Relaxed surfaces of SrP2Mg2 (P-3m1)

Miller indices refer to the conventional cell with roughly a = 4.3 Å, c = 7.2 Å. A slab's termination, or an adsorbate's site, needn't be the most stable one. Unless it was free, the lattice is the bulk crystal's, which may come from another functional.

A (01-11) slab (10 Mg, 10 P and 5 Sr atoms), relaxed in r2SCAN:
25
Lattice="4.2979 0 0 -2.149 8.155 0 0 0 30.6033" pbc="T T F"
Mg 2.149 4.615 8.009
P 0 5.862 8.421
Sr 0 0.031 8.67
P 2.149 2.262 8.907
Mg 0 3.456 9.714
Mg 0 6.302 10.995
P 2.149 7.563 11.735
Sr 2.149 1.695 11.994
P 0 3.982 12.245
Mg 2.149 5.229 12.974
Mg 2.149 8.02 14.315
P 2.149 1.107 15.072
Sr 0 3.398 15.302
P 2.149 5.689 15.531
Mg 0 6.931 16.289
Mg 2.149 1.567 17.629
P 0 2.813 18.359
Sr 2.149 5.1 18.61
P 0 7.388 18.868
Mg 0 0.493 19.609
Mg 0 3.339 20.889
P 2.149 4.533 21.696
Sr 0 6.764 21.933
P 0 0.933 22.183
Mg 2.149 2.181 22.594

A (0001) slab (4 Mg, 4 P and 2 Sr atoms), relaxed in r2SCAN:
10
Lattice="4.2979 0 0 -2.149 3.7221 0 0 0 28.0451" pbc="T T F"
Mg 0 2.481 7.839
P 2.149 1.241 8.414
Sr 0 0 10.4
P 0 2.481 12.324
Mg 2.149 1.241 13.088
Mg 0 2.481 14.957
P 2.149 1.241 15.721
Sr 0 0 17.645
P 0 2.481 19.631
Mg 2.149 1.241 20.206
